Relaxed crystal structures

AgVP2S6 (P2/c), relaxed in r2SCAN+rVV10:
{"group": "P2/c", "cell": {"a": 6.767, "b": 10.647, "c": 5.929, "beta": 106.62}, "sites": [["Ag", "2e", 0, 0.0641, 0.25], ["V", "2e", 0, 0.4183, 0.25], ["P", "4g", 0.1705, 0.2529, 0.8003], ["S", "4g", 0.2284, 0.421, 0.991], ["S", "4g", 0.2402, 0.2694, 0.4882], ["S", "4g", 0.2826, 0.1023, 0.9851]]}

Ag2FeGaS4 (I-4), relaxed in r2SCAN+rVV10:
{"group": "I-4", "cell": {"a": 5.666, "c": 10.484}, "sites": [["Ag", "2a", 0, 0, 0], ["Ag", "2c", 0, 0.5, 0.25], ["Fe", "2b", 0, 0, 0.5], ["Ga", "2d", 0, 0.5, 0.75], ["S", "8g", 0.2883, 0.2502, 0.1245]]}

Ba2AgFeS4 (P21/m), relaxed in r2SCAN+rVV10:
{"group": "P2_1/m", "cell": {"a": 7.295, "b": 6.87, "c": 8.333, "beta": 106.65}, "sites": [["Ag", "2e", 0.2493, 0.25, 0.1873], ["Ba", "2e", 0.7333, 0.25, 0.5592], ["Ba", "2e", 0.7548, 0.25, 0.0618], ["Fe", "2e", 0.2688, 0.25, 0.6944], ["S", "2e", 0.0883, 0.25, 0.8783], ["S", "2e", 0.0963, 0.25, 0.4197], ["S", "4f", 0.4796, 0.0042, 0.7515]]}

Ba2AgCoS4 (P21/m), relaxed in r2SCAN+rVV10:
{"group": "P2_1/m", "cell": {"a": 7.361, "b": 6.578, "c": 8.34, "beta": 106.49}, "sites": [["Ag", "2e", 0.2488, 0.25, 0.187], ["Ba", "2e", 0.7442, 0.25, 0.5611], ["Ba", "2e", 0.7611, 0.25, 0.0647], ["Co", "2e", 0.2664, 0.25, 0.6932], ["S", "2e", 0.0938, 0.25, 0.8793], ["S", "2e", 0.1013, 0.25, 0.4206], ["S", "4f", 0.4806, 0.008, 0.7513]]}

Ba3AgFeS5 (P-1), relaxed in r2SCAN+rVV10:
{"group": "P-1", "cell": {"a": 7.113, "b": 10.133, "c": 8.513, "alpha": 89.96, "beta": 107.24, "gamma": 66.91}, "sites": [["Ba", "2i", 0.6497, 0.1899, 0.9095], ["Ba", "2i", 0.6561, 0.2087, 0.4205], ["Ba", "1c", 0, 0.5, 0], ["Ba", "1g", 0, 0.5, 0.5], ["Ag", "2i", 0.1158, 0.2025, 0.7832], ["Fe", "2i", 0.1207, 0.1821, 0.2791], ["S", "2i", 0.0083, 0.0043, 0.2505], ["S", "2i", 0.794, 0.3775, 0.1943], ["S", "2i", 0.7415, 0.4087, 0.6927], ["S", "2i", 0.3173, 0.1665, 0.1012], ["S", "2i", 0.3034, 0.1714, 0.5549]]}

Ra2AgFeS4 (P21/m), relaxed in r2SCAN+rVV10:
{"group": "P2_1/m", "cell": {"a": 7.461, "b": 6.954, "c": 8.451, "beta": 106.55}, "sites": [["Ag", "2e", 0.2564, 0.25, 0.1895], ["Ra", "2e", 0.7398, 0.25, 0.5615], ["Ra", "2e", 0.7611, 0.25, 0.0628], ["Fe", "2e", 0.2774, 0.25, 0.6967], ["S", "2e", 0.1023, 0.25, 0.8813], ["S", "2e", 0.1094, 0.25, 0.4236], ["S", "4f", 0.4801, 0.0047, 0.7521]]}
